Relaxed structures from a DFT study of the reaction O-H* + O-Hf(NEt2)3* → (O)2Hf(NEt2)2* + HNEt2 (later ligand exchange; following O-H* + Hf(NEt2)4 → O-Hf(NEt2)3* + HNEt2; the grafted Hf is bonded to two O of the surface) on hydroxylated monoclinic HfO2(-111), with 2.3 terminal OH and 2.3 bridging OH per nm²

They can include metastable forms and reference structures, such as a clean host or a free molecule. Learned potentials proposed many of the starting structures, and made any amorphous part.

A slab (C8H30Hf37N2O78), relaxed in r2SCAN+rVV10 with the first 45 atoms held:
155
Lattice="11.8704 0 0 -4.9449 11.0328 0 0 0 30" pbc="T T F"
H 5.751 0.775 6.004
H 0.148 4.439 6
H 6.411 8.122 6.001
O 6.536 0.742 6.556
O 0.933 4.409 6.553
O 7.196 8.091 6.554
H 7.313 2.317 6.789
H 1.708 5.995 6.787
H -3.897 9.674 6.787
O 7.827 3.063 7.194
O 2.221 6.74 7.193
O -3.384 10.418 7.194
O 10.59 0.437 7.717
O 4.985 4.115 7.717
O -0.62 7.793 7.717
O 4.18 0.523 7.891
O -1.425 4.201 7.891
O 4.84 7.878 7.891
O 1.743 1.992 8.309
Hf 9.5 2.307 8.263
O 8.008 5.67 8.308
Hf 3.895 5.984 8.263
O 2.403 9.348 8.307
Hf -1.71 9.662 8.263
Hf 6.26 0.164 8.485
O 8.253 0.694 8.528
Hf 3.756 2.563 8.468
Hf 0.655 3.841 8.484
O 2.648 4.372 8.528
Hf -1.849 6.241 8.467
Hf 6.92 7.519 8.484
O -2.957 8.05 8.527
Hf 4.416 9.918 8.467
Hf 0.508 0.409 8.787
Hf 6.774 4.087 8.787
Hf 1.168 7.764 8.787
O 5.817 2.116 9.188
O 0.213 5.793 9.187
O 6.478 9.47 9.187
O -0.556 2.245 9.378
O 5.71 5.923 9.378
O 0.104 9.6 9.378
O 8.502 3.201 9.728
O 2.897 6.879 9.728
O -2.708 10.556 9.728
O 3.694 2.763 10.432
O -1.904 6.462 10.443
O 4.369 10.129 10.434
O 6.617 0.15 10.785
O 1.002 3.833 10.792
O 7.286 7.513 10.798
O 0.206 0.295 10.94
O 6.463 3.972 10.933
O 0.869 7.654 10.948
Hf 5.49 1.978 11.293
Hf -0.141 5.676 11.334
Hf 6.165 9.327 11.298
Hf -0.265 2.28 11.541
Hf 5.996 5.966 11.515
Hf 0.399 9.631 11.543
O 4.222 0.415 11.612
O -1.385 4.082 11.607
O 4.878 7.772 11.589
O 9.63 1.677 11.681
Hf 8.517 3.488 11.74
O 4.01 5.358 11.665
O -1.574 9.039 11.697
Hf 2.907 7.167 11.756
Hf -2.699 10.849 11.752
Hf 8.367 0.111 11.982
Hf 2.745 3.798 11.976
Hf -2.812 7.463 12.041
O 8.022 5.47 12.322
O 1.751 1.8 12.35
O 2.452 9.146 12.351
O 7.242 1.952 12.502
O 1.618 5.626 12.537
O -3.962 9.304 12.528
O 4.531 3.002 12.837
O -1.075 6.633 12.911
O 5.218 10.354 12.851
O 5.956 6.232 13.539
O -0.289 2.549 13.596
O 0.429 9.928 13.554
O 8.825 3.538 13.92
O 3.208 7.199 13.932
O -2.421 10.922 13.915
O 2.399 3.656 14.077
O -3.185 7.328 14.15
O 3.1 11.015 14.086
Hf 7.666 5.331 14.428
Hf 1.473 1.686 14.513
Hf 2.147 9.039 14.503
O 5.603 1.405 14.719
Hf 7.59 1.926 14.792
Hf 4.479 3.211 14.795
Hf 1.972 5.603 14.798
O 6.259 8.751 14.751
Hf -3.615 9.305 14.814
Hf 5.158 10.552 14.814
O -0.083 5.083 14.912
O 0.239 0.098 15.027
O 6.489 3.745 14.961
Hf -1.11 6.935 15.022
O 0.917 7.455 15.002
Hf -0.588 10.849 14.997
Hf -1.267 3.429 15.061
Hf 5.037 7.128 15.057
O -1.499 8.979 15.277
O 9.657 1.564 15.436
O 4.058 5.234 15.384
O 3.267 1.677 15.574
O 3.927 9.017 15.589
O 9.264 5.36 15.736
O 6.694 6.316 16.025
O 0.421 2.684 16.119
O 1.078 10.094 16.075
H 0.951 3.427 16.509
H 1.59 10.838 16.487
O 7.291 1.372 16.733
O 1.819 4.937 16.721
O -3.724 8.693 16.74
H 2.671 4.866 17.16
Hf 8.29 6.863 17.206
H 8.097 1.312 17.254
N -1.335 6.912 17.383
H 1.218 7.925 17.474
H -1.403 4.818 17.584
H -1.101 8.971 17.576
H 6.836 4.386 17.706
H 0.17 5.5 17.896
C -0.895 5.66 18.071
C -0.832 8.082 18.144
C 0.671 8.077 18.403
H 8.41 4.183 18.516
H 5.564 8.647 18.559
C 7.329 4.277 18.677
H 0.975 9.04 18.816
H 6.991 3.33 19.099
N 7.486 6.701 19.055
H 0.969 7.298 19.106
H -1.357 8.155 19.109
C 7.01 5.444 19.602
C -1.175 5.569 19.572
C 5.68 8.335 19.6
H 7.795 8.692 19.605
H 5.923 5.475 19.769
H -2.214 5.797 19.816
H 4.958 7.541 19.802
C 7.114 7.87 19.846
H -0.953 4.554 19.91
H -0.546 6.248 20.147
H 5.428 9.185 20.239
H 7.466 5.266 20.59
H 7.259 7.648 20.913

A slab (C8H30Hf37N2O78), relaxed in r2SCAN+rVV10 with the first 45 atoms held:
155
Lattice="11.8704 0 0 -4.9449 11.0328 0 0 0 30" pbc="T T F"
H 5.751 0.775 6.004
H 0.148 4.439 6
H 6.411 8.122 6.001
O 6.536 0.742 6.556
O 0.933 4.409 6.553
O 7.196 8.091 6.554
H 7.313 2.317 6.789
H 1.708 5.995 6.787
H -3.897 9.674 6.787
O 7.827 3.063 7.194
O 2.221 6.74 7.193
O -3.384 10.418 7.194
O 10.59 0.437 7.717
O 4.985 4.115 7.717
O -0.62 7.793 7.717
O 4.18 0.523 7.891
O -1.425 4.201 7.891
O 4.84 7.878 7.891
O 1.743 1.992 8.309
Hf 9.5 2.307 8.263
O 8.008 5.67 8.308
Hf 3.895 5.984 8.263
O 2.403 9.348 8.307
Hf -1.71 9.662 8.263
Hf 6.26 0.164 8.485
O 8.253 0.694 8.528
Hf 3.756 2.563 8.468
Hf 0.655 3.841 8.484
O 2.648 4.372 8.528
Hf -1.849 6.241 8.467
Hf 6.92 7.519 8.484
O -2.957 8.05 8.527
Hf 4.416 9.918 8.467
Hf 0.508 0.409 8.787
Hf 6.774 4.087 8.787
Hf 1.168 7.764 8.787
O 5.817 2.116 9.188
O 0.213 5.793 9.187
O 6.478 9.47 9.187
O -0.556 2.245 9.378
O 5.71 5.923 9.378
O 0.104 9.6 9.378
O 8.502 3.201 9.728
O 2.897 6.879 9.728
O -2.708 10.556 9.728
O 3.694 2.762 10.433
O -1.904 6.462 10.443
O 4.369 10.13 10.433
O 6.617 0.15 10.785
O 1.003 3.832 10.792
O 7.286 7.513 10.797
O 0.205 0.295 10.939
O 6.462 3.972 10.932
O 0.869 7.654 10.948
Hf 5.489 1.978 11.294
Hf -0.141 5.676 11.334
Hf 6.165 9.326 11.298
Hf -0.264 2.279 11.54
Hf 5.995 5.966 11.511
Hf 0.399 9.632 11.544
O 4.222 0.415 11.614
O -1.384 4.081 11.608
O 4.877 7.773 11.587
O 9.631 1.678 11.681
Hf 8.517 3.487 11.74
O 4.009 5.357 11.664
O -1.573 9.039 11.697
Hf 2.907 7.167 11.756
Hf -2.7 10.847 11.753
Hf 8.367 0.112 11.982
Hf 2.745 3.797 11.978
Hf -2.813 7.465 12.042
O 8.022 5.47 12.318
O 1.752 1.798 12.351
O 2.452 9.147 12.351
O 7.243 1.953 12.503
O 1.617 5.624 12.538
O -3.963 9.304 12.527
O 4.531 3 12.84
O -1.075 6.633 12.912
O 5.217 10.355 12.85
O 5.955 6.234 13.532
O -0.288 2.545 13.596
O 0.427 9.926 13.557
O 8.828 3.539 13.921
O 3.207 7.199 13.93
O -2.421 10.917 13.918
O 2.398 3.655 14.079
O -3.183 7.333 14.149
O 3.1 11.017 14.088
Hf 7.662 5.331 14.42
Hf 1.475 1.682 14.514
Hf 2.148 9.039 14.502
O 5.604 1.404 14.726
O 6.259 8.752 14.749
Hf 7.591 1.928 14.793
Hf 4.48 3.211 14.798
Hf 1.973 5.601 14.798
Hf -3.616 9.301 14.832
Hf 5.159 10.552 14.813
O -0.084 5.081 14.914
O 0.239 0.096 15.032
O 6.488 3.745 14.952
Hf -1.108 6.935 15.021
Hf 5.037 7.13 15.05
O 0.917 7.455 15.001
Hf -0.589 10.848 15
Hf -1.263 3.424 15.059
O -1.498 8.978 15.291
O 9.657 1.563 15.436
O 4.058 5.236 15.379
O 3.268 1.674 15.575
O 3.928 9.017 15.587
O 9.258 5.369 15.732
O 6.693 6.314 16.012
O 0.424 2.681 16.118
O 1.082 10.094 16.078
H 0.955 3.424 16.509
H 1.59 10.836 16.492
O 7.294 1.4 16.743
O 1.822 4.934 16.721
O -3.732 8.684 16.754
H 2.67 4.863 17.169
Hf 8.295 6.838 17.196
H 8.103 1.328 17.258
N -1.332 6.892 17.387
H 1.234 7.89 17.441
H -1.457 4.799 17.603
H -1.074 8.949 17.585
H 5.403 4.893 17.831
H 0.145 5.44 17.871
H 7.845 4.46 18.025
C -0.911 5.629 18.071
C -0.804 8.053 18.143
C 0.702 8.03 18.38
H 5.775 3.338 18.602
C 5.827 4.423 18.722
H 1.02 8.984 18.805
C 7.28 4.86 18.891
N 7.493 6.303 18.965
H 1.003 7.237 19.065
H -1.31 8.128 19.117
H 6.9 8.92 19.334
H 5.225 4.7 19.589
C -1.158 5.55 19.577
H 7.728 4.366 19.767
H -2.194 5.774 19.837
H -0.928 4.537 19.914
H -0.516 6.231 20.137
H -3.44 8.572 20.138
C 7.021 6.932 20.178
C 7.351 8.414 20.19
H 5.936 6.801 20.292
H 7.482 6.44 21.051
H 6.983 8.886 21.102

A slab (C8H30Hf37N2O78), relaxed in r2SCAN+rVV10 with the first 45 atoms held:
155
Lattice="11.8704 0 0 -4.9449 11.0328 0 0 0 30" pbc="T T F"
H 5.751 0.775 6.004
H 0.148 4.439 6
H 6.411 8.122 6.001
O 6.536 0.742 6.556
O 0.933 4.409 6.553
O 7.196 8.091 6.554
H 7.313 2.317 6.789
H 1.708 5.995 6.787
H -3.897 9.674 6.787
O 7.827 3.063 7.194
O 2.221 6.74 7.193
O -3.384 10.418 7.194
O 10.59 0.437 7.717
O 4.985 4.115 7.717
O -0.62 7.793 7.717
O 4.18 0.523 7.891
O -1.425 4.201 7.891
O 4.84 7.878 7.891
O 1.743 1.992 8.309
Hf 9.5 2.307 8.263
O 8.008 5.67 8.308
Hf 3.895 5.984 8.263
O 2.403 9.348 8.307
Hf -1.71 9.662 8.263
Hf 6.26 0.164 8.485
O 8.253 0.694 8.528
Hf 3.756 2.563 8.468
Hf 0.655 3.841 8.484
O 2.648 4.372 8.528
Hf -1.849 6.241 8.467
Hf 6.92 7.519 8.484
O -2.957 8.05 8.527
Hf 4.416 9.918 8.467
Hf 0.508 0.409 8.787
Hf 6.774 4.087 8.787
Hf 1.168 7.764 8.787
O 5.817 2.116 9.188
O 0.213 5.793 9.187
O 6.478 9.47 9.187
O -0.556 2.245 9.378
O 5.71 5.923 9.378
O 0.104 9.6 9.378
O 8.502 3.201 9.728
O 2.897 6.879 9.728
O -2.708 10.556 9.728
O 3.694 2.762 10.433
O -1.905 6.46 10.442
O 4.368 10.128 10.433
O 6.617 0.15 10.786
O 1.002 3.833 10.792
O 7.285 7.513 10.798
O 0.205 0.296 10.939
O 6.462 3.972 10.933
O 0.869 7.653 10.948
Hf 5.49 1.978 11.294
Hf -0.14 5.675 11.333
Hf 6.165 9.327 11.298
Hf -0.266 2.279 11.541
Hf 5.995 5.966 11.515
Hf 0.399 9.631 11.545
O 4.223 0.415 11.615
O -1.385 4.082 11.607
O 4.878 7.772 11.591
O 9.63 1.678 11.681
Hf 8.517 3.489 11.74
O 4.01 5.358 11.665
O -1.574 9.039 11.696
Hf 2.907 7.168 11.757
Hf -2.699 10.849 11.751
Hf 8.367 0.111 11.982
Hf 2.744 3.798 11.977
Hf -2.812 7.463 12.038
O 1.751 1.8 12.35
O 8.02 5.47 12.323
O 2.451 9.145 12.353
O 7.242 1.953 12.503
O 1.618 5.626 12.538
O -3.962 9.305 12.525
O 4.531 3.003 12.837
O 5.218 10.357 12.849
O -1.074 6.632 12.908
O 5.954 6.232 13.541
O -0.289 2.546 13.595
O 0.425 9.919 13.559
O 8.825 3.54 13.921
O 3.206 7.198 13.935
O -2.42 10.921 13.913
O 2.398 3.656 14.078
O -3.182 7.332 14.143
O 3.1 11.014 14.086
Hf 7.662 5.333 14.43
Hf 1.474 1.684 14.512
Hf 2.147 9.035 14.509
O 5.602 1.403 14.718
O 6.258 8.751 14.742
Hf 7.589 1.926 14.788
Hf 4.478 3.211 14.795
Hf 1.971 5.604 14.801
Hf -3.617 9.304 14.814
Hf 5.158 10.552 14.812
O -0.084 5.08 14.908
O 0.239 0.097 15.028
O 6.488 3.744 14.961
Hf -1.114 6.93 15.017
O 0.915 7.454 15.019
Hf -0.591 10.847 14.998
Hf -1.267 3.426 15.06
Hf 5.041 7.129 15.06
O -1.507 8.984 15.293
O 9.656 1.563 15.435
O 4.059 5.233 15.384
O 3.267 1.676 15.574
O 3.931 9.017 15.589
O 9.258 5.368 15.733
O 6.7 6.322 16.031
O 0.422 2.681 16.118
O 1.091 10.1 16.076
H 0.954 3.423 16.508
H 1.599 10.851 16.483
O 7.292 1.369 16.73
O 1.824 4.933 16.722
O -3.743 8.683 16.736
H 8.098 1.308 17.25
H 2.677 4.857 17.158
Hf 8.307 6.86 17.219
H -0.178 8.664 17.203
N -1.305 6.887 17.365
H -1.51 4.799 17.613
H 6.866 4.363 17.653
H 0.128 5.39 17.801
C -0.913 5.614 18.043
C -0.537 8.001 17.983
H 8.446 4.129 18.444
H 0.366 7.581 18.444
H -2.139 9.348 18.526
C 7.367 4.223 18.616
H 7.029 3.265 19.011
C -1.301 8.835 19.003
N 7.503 6.643 19.069
H 7.369 8.695 19.373
H -0.642 9.595 19.433
C 7.062 5.358 19.583
C -1.081 5.567 19.56
H 5.976 5.389 19.774
H -1.694 8.228 19.82
H -0.828 4.563 19.911
H -2.101 5.799 19.873
H 5.942 7.796 19.877
C 7.045 7.776 19.868
H -0.407 6.265 20.06
H 7.536 5.135 20.55
H -3.237 7.711 21.347
C 7.545 7.777 21.31
H 7.243 8.7 21.809
H 7.135 6.944 21.882

A slab (C8H30Hf37N2O78), relaxed in r2SCAN+rVV10 with the first 45 atoms held:
155
Lattice="11.8704 0 0 -4.9449 11.0328 0 0 0 30" pbc="T T F"
H 5.751 0.775 6.004
H 0.148 4.439 6
H 6.411 8.122 6.001
O 6.536 0.742 6.556
O 0.933 4.409 6.553
O 7.196 8.091 6.554
H 7.313 2.317 6.789
H 1.708 5.995 6.787
H -3.897 9.674 6.787
O 7.827 3.063 7.194
O 2.221 6.74 7.193
O -3.384 10.418 7.194
O 10.59 0.437 7.717
O 4.985 4.115 7.717
O -0.62 7.793 7.717
O 4.18 0.523 7.891
O -1.425 4.201 7.891
O 4.84 7.878 7.891
O 1.743 1.992 8.309
Hf 9.5 2.307 8.263
O 8.008 5.67 8.308
Hf 3.895 5.984 8.263
O 2.403 9.348 8.307
Hf -1.71 9.662 8.263
Hf 6.26 0.164 8.485
O 8.253 0.694 8.528
Hf 3.756 2.563 8.468
Hf 0.655 3.841 8.484
O 2.648 4.372 8.528
Hf -1.849 6.241 8.467
Hf 6.92 7.519 8.484
O -2.957 8.05 8.527
Hf 4.416 9.918 8.467
Hf 0.508 0.409 8.787
Hf 6.774 4.087 8.787
Hf 1.168 7.764 8.787
O 5.817 2.116 9.188
O 0.213 5.793 9.187
O 6.478 9.47 9.187
O -0.556 2.245 9.378
O 5.71 5.923 9.378
O 0.104 9.6 9.378
O 8.502 3.201 9.728
O 2.897 6.879 9.728
O -2.708 10.556 9.728
O 3.702 2.794 10.425
O -1.913 6.445 10.439
O 4.384 10.141 10.44
O 6.621 0.144 10.785
O 1.004 3.839 10.787
O 7.293 7.526 10.814
O 6.462 3.983 10.94
O 0.864 7.66 10.949
O 0.213 0.286 10.953
Hf 5.497 1.982 11.285
Hf -0.129 5.669 11.333
Hf 6.151 9.329 11.284
O 4.22 0.418 11.544
Hf -0.268 2.286 11.54
Hf 6.003 5.976 11.542
O -1.391 4.078 11.601
O 4.872 7.774 11.561
Hf 0.387 9.64 11.579
O 9.636 1.655 11.686
O 4.036 5.368 11.723
O -1.601 9.044 11.703
Hf -2.667 10.886 11.734
Hf 8.508 3.47 11.751
Hf 2.9 7.177 11.754
Hf 8.357 0.114 11.994
Hf 2.747 3.811 11.972
Hf -2.778 7.421 12.026
O 1.767 1.826 12.324
O 2.453 9.166 12.321
O 8.019 5.452 12.355
O 7.223 1.933 12.48
O 1.624 5.642 12.518
O -3.96 9.303 12.574
O 4.5 2.939 12.842
O -1.067 6.641 12.886
O 5.237 10.275 12.902
O -0.279 2.543 13.574
O 6.018 6.4 13.57
O 0.386 9.943 13.581
O 8.816 3.45 13.889
O 3.155 7.218 13.94
O -2.351 10.976 13.884
O 8.049 0.013 14.099
O 2.414 3.704 14.073
O -3.2 7.29 14.166
Hf 1.488 1.725 14.483
Hf 7.721 5.319 14.466
Hf 2.141 9.106 14.46
Hf -3.556 9.339 14.587
O 6.447 3.805 14.747
Hf 7.597 1.956 14.839
Hf 4.474 3.249 14.788
O -0.033 5.061 14.807
Hf 1.959 5.625 14.828
O 5.614 1.446 14.9
Hf 5.21 10.574 14.853
O 0.313 0.098 14.977
Hf -1.269 3.417 15.066
Hf -1.235 6.769 15.069
Hf 5.009 7.164 15.076
O 0.909 7.503 15.239
O 6.431 8.776 15.186
Hf -0.605 10.92 15.199
O -1.635 8.982 15.307
O 9.714 1.498 15.429
O 4.064 5.29 15.392
O 3.978 9.022 15.507
O 3.235 1.744 15.568
O 9.424 5.156 15.576
O 1.154 9.974 15.999
O 0.428 2.69 16.109
O 6.623 6.212 16.126
H 0.946 3.438 16.511
O 1.763 4.95 16.737
O 7.512 2.219 16.806
H 7.16 6.693 16.762
O -1.065 7.085 17.039
Hf 0.202 8.535 17.12
H 8.272 1.967 17.334
H 2.574 4.905 17.251
H -2.845 9.744 17.259
N -0.903 10.472 17.468
H 3.796 7.177 17.625
H 5.812 0.515 17.787
H 3.866 2.187 17.779
H 2.177 0.329 17.949
H 2.856 9.553 17.976
C -2.284 10.377 17.961
C 4.874 0.341 18.321
H 4.913 8.371 18.343
C 3.991 7.807 18.503
N 1.51 8.105 18.605
C 4.256 1.691 18.669
C 2.81 8.756 18.724
H 5.027 2.324 19.112
H 0.345 6.515 19.252
H 4.151 7.132 19.346
H -1.994 8.735 19.347
C -2.41 9.747 19.344
H 0.196 10.862 19.256
H 3.436 1.605 19.385
H 2.059 6.241 19.438
C 1.279 7.007 19.541
H -3.459 9.677 19.638
H 2.926 9.242 19.704
H -1.89 10.334 20.102
C 1.195 7.454 20.997
H 0.416 8.21 21.12
H 2.137 7.881 21.345
H 0.959 6.607 21.643

A slab (C8H30Hf37N2O78), relaxed in r2SCAN+rVV10 with the first 45 atoms held:
155
Lattice="11.8704 0 0 -4.9449 11.0328 0 0 0 30" pbc="T T F"
H 5.751 0.775 6.004
H 0.148 4.439 6
H 6.411 8.122 6.001
O 6.536 0.742 6.556
O 0.933 4.409 6.553
O 7.196 8.091 6.554
H 7.313 2.317 6.789
H 1.708 5.995 6.787
H -3.897 9.674 6.787
O 7.827 3.063 7.194
O 2.221 6.74 7.193
O -3.384 10.418 7.194
O 10.59 0.437 7.717
O 4.985 4.115 7.717
O -0.62 7.793 7.717
O 4.18 0.523 7.891
O -1.425 4.201 7.891
O 4.84 7.878 7.891
O 1.743 1.992 8.309
Hf 9.5 2.307 8.263
O 8.008 5.67 8.308
Hf 3.895 5.984 8.263
O 2.403 9.348 8.307
Hf -1.71 9.662 8.263
Hf 6.26 0.164 8.485
O 8.253 0.694 8.528
Hf 3.756 2.563 8.468
Hf 0.655 3.841 8.484
O 2.648 4.372 8.528
Hf -1.849 6.241 8.467
Hf 6.92 7.519 8.484
O -2.957 8.05 8.527
Hf 4.416 9.918 8.467
Hf 0.508 0.409 8.787
Hf 6.774 4.087 8.787
Hf 1.168 7.764 8.787
O 5.817 2.116 9.188
O 0.213 5.793 9.187
O 6.478 9.47 9.187
O -0.556 2.245 9.378
O 5.71 5.923 9.378
O 0.104 9.6 9.378
O 8.502 3.201 9.728
O 2.897 6.879 9.728
O -2.708 10.556 9.728
O 3.709 2.766 10.437
O -1.902 6.454 10.424
O 4.353 10.127 10.432
O 6.617 0.17 10.806
O 1.019 3.805 10.794
O 7.273 7.52 10.78
O 0.207 0.302 10.948
O 6.469 3.973 10.943
O 0.858 7.658 10.943
Hf 5.499 1.98 11.291
Hf -0.097 5.64 11.272
Hf 6.146 9.336 11.278
Hf 5.985 5.964 11.533
O 4.222 0.416 11.59
Hf -0.284 2.273 11.6
O -1.378 4.082 11.552
O 4.873 7.768 11.586
Hf 0.397 9.643 11.589
O 9.611 1.673 11.694
Hf 8.528 3.508 11.73
O 4.021 5.35 11.699
O -1.576 9.035 11.711
Hf 2.89 7.191 11.772
Hf -2.682 10.854 11.765
Hf 8.347 0.098 12.008
Hf 2.756 3.792 11.977
Hf -2.845 7.478 11.96
O 8.038 5.498 12.315
O 1.776 1.775 12.383
O 2.401 9.157 12.363
O 1.616 5.626 12.5
O -3.978 9.322 12.509
O 7.242 1.971 12.569
O -1.061 6.625 12.813
O 5.182 10.315 12.828
O 4.556 2.94 12.861
O -0.284 2.568 13.623
O 6.003 6.262 13.556
O 0.354 9.991 13.62
O 8.892 3.589 13.838
O 3.206 7.159 13.915
O -2.368 10.844 14.023
O 2.439 3.689 14.053
O -3.141 7.376 14.063
O 3.049 11.016 14.109
Hf 7.767 5.406 14.442
Hf 1.458 1.689 14.505
Hf 2.043 9.103 14.621
Hf 7.718 2.037 14.734
O 6.272 8.713 14.732
Hf -3.669 9.308 14.741
Hf 4.525 3.28 14.797
O 6.531 3.851 14.831
O -0.017 5.004 14.831
Hf 1.986 5.578 14.795
Hf -1.056 6.785 14.758
Hf 5.125 10.505 14.779
O 0.224 0.08 14.966
Hf 4.974 7.139 15.018
O 0.904 7.388 14.986
O 5.758 1.516 15.124
O 9.717 1.432 15.194
Hf -1.361 3.425 15.208
Hf -0.462 10.96 15.239
O 4.086 5.249 15.44
O 3.297 1.776 15.497
O -1.481 8.789 15.527
O -2.356 5.405 15.563
O 3.929 8.97 15.585
O 0.416 2.65 16.148
O 6.698 6.371 16.105
O 1.06 9.977 16.086
O 8.599 3.04 16.461
H 0.951 3.398 16.521
H 7.19 7.102 16.518
O 1.795 4.923 16.732
H 8.147 3.805 16.835
O -3.775 8.931 16.793
H 1.698 0.455 17.234
H 2.651 4.87 17.167
Hf -1.985 8.908 17.425
H 5.599 1.906 17.498
H -0.503 4.884 17.595
N -1.266 10.888 17.65
H 2.68 1.721 17.894
H 1.208 8.029 17.898
C 2.469 0.654 17.983
H 9.017 5.827 18.014
H 0.703 10.563 18.235
C 4.821 0.173 18.541
C 5.285 1.624 18.504
C -1.05 4.788 18.536
H 1.216 6.392 18.541
N -1.441 7.264 18.463
H -1.588 3.837 18.556
C -2.019 5.95 18.709
H 4.514 2.318 18.843
C 1.057 7.436 18.806
H 6.148 1.742 19.163
H -0.297 4.764 19.327
C 1.887 0.34 19.357
C -0.345 7.663 19.359
H 0.951 0.884 19.496
H 1.81 7.746 19.537
H -3.301 10.305 19.469
H -0.444 8.742 19.59
H -0.377 10.952 19.58
H -2.44 5.921 19.726
H 2.562 0.613 20.169
H -0.479 7.168 20.33
